Relaxed surfaces of Nb3GaN (Cmcm)

Miller indices refer to the conventional cell with roughly a = 3.2 Å, b = 10.8 Å, c = 8.4 Å. A slab's termination, or an adsorbate's site, needn't be the most stable one. Unless it was free, the lattice is the bulk crystal's, which may come from another functional.

A (130) slab (6 Ga, 6 N and 18 Nb atoms), relaxed in RPBE:
30
Lattice="7.2993 0 0 0 8.4238 0 0 0 20.7575" pbc="T T F"
Ga 2.052 2.106 7.256
Nb 7.136 0.444 7.874
Nb 7.136 3.768 7.874
N 5.057 4.252 7.906
Ga 0.851 6.318 7.925
N 5.057 8.384 7.906
Nb 4.737 2.106 7.952
Nb 2.999 4.624 8.308
Nb 2.999 8.012 8.308
Nb 5.468 6.318 8.373
Ga 6.99 2.106 9.846
Nb 2.362 2.106 10.048
Nb 4.945 0.437 10.315
Nb 4.945 3.775 10.315
N 2.785 0 10.379
N 2.785 4.212 10.379
Nb 0.624 4.649 10.442
Nb 0.624 7.987 10.442
Nb 3.207 6.318 10.71
Ga 5.879 6.318 10.912
Nb 2.57 0.412 12.45
Nb 0.102 2.106 12.385
Nb 2.57 3.8 12.45
Ga 4.719 2.106 12.833
Nb 0.832 6.318 12.806
N 0.513 0.04 12.852
N 0.513 4.172 12.852
Nb 5.733 4.655 12.884
Nb 5.733 7.98 12.884
Ga 3.517 6.318 13.501

A (130) slab with N added as an adsorbate (6 Ga, 7 N and 18 Nb atoms), relaxed in RPBE with the first 16 atoms held:
31
Lattice="7.2993 0 0 0 8.4238 0 0 0 20.7575" pbc="T T F"
Ga 2.052 2.106 6.006
Nb 7.136 0.444 6.624
Nb 7.136 3.768 6.624
Nb 4.737 2.106 6.702
N 5.057 4.252 6.656
Ga 0.851 6.318 6.675
N 5.057 8.384 6.656
Nb 2.999 4.624 7.058
Nb 5.468 6.318 7.123
Nb 2.999 8.012 7.058
Ga 6.99 2.106 8.596
Nb 2.362 2.106 8.798
N 2.785 0 9.129
Nb 4.945 0.437 9.065
Nb 4.945 3.775 9.065
N 2.785 4.212 9.129
Nb 0.618 4.656 9.233
Nb 0.618 7.98 9.233
Nb 3.195 6.318 9.504
Ga 5.856 6.318 9.656
Nb 0.126 2.106 11.109
Nb 2.647 0.387 11.214
Nb 2.647 3.825 11.214
N 0.59 0.072 11.53
N 0.589 4.14 11.53
Ga 4.763 2.106 11.593
Nb 5.761 4.702 11.711
Nb 0.842 6.318 11.731
Nb 5.761 7.934 11.711
Ga 3.444 6.318 12.277
N 6.424 6.318 12.775

A (130) slab with N added as an adsorbate (6 Ga, 7 N and 18 Nb atoms), relaxed in RPBE with the first 16 atoms held:
31
Lattice="7.2993 0 0 0 8.4238 0 0 0 20.7575" pbc="T T F"
Ga 2.052 2.106 6.006
Nb 7.136 0.444 6.624
Nb 7.136 3.768 6.624
Nb 4.737 2.106 6.702
N 5.057 4.252 6.656
Ga 0.851 6.318 6.675
N 5.057 8.384 6.656
Nb 2.999 4.624 7.058
Nb 5.468 6.318 7.123
Nb 2.999 8.012 7.058
Ga 6.99 2.106 8.596
Nb 2.362 2.106 8.798
N 2.785 0 9.129
Nb 4.945 0.437 9.065
Nb 4.945 3.775 9.065
N 2.785 4.212 9.129
Nb 0.643 4.65 9.197
Nb 0.643 7.986 9.197
Nb 3.2 6.318 9.442
Ga 5.878 6.318 9.649
Nb 0.242 2.106 11.214
Nb 2.614 0.458 11.288
Nb 2.614 3.753 11.288
N 0.496 4.27 11.537
N 0.495 8.364 11.537
Ga 4.876 2.106 11.554
Nb 5.745 4.647 11.614
Nb 0.918 6.318 11.595
Nb 5.744 7.988 11.614
N 2.052 2.105 12.282
Ga 3.561 6.318 12.263
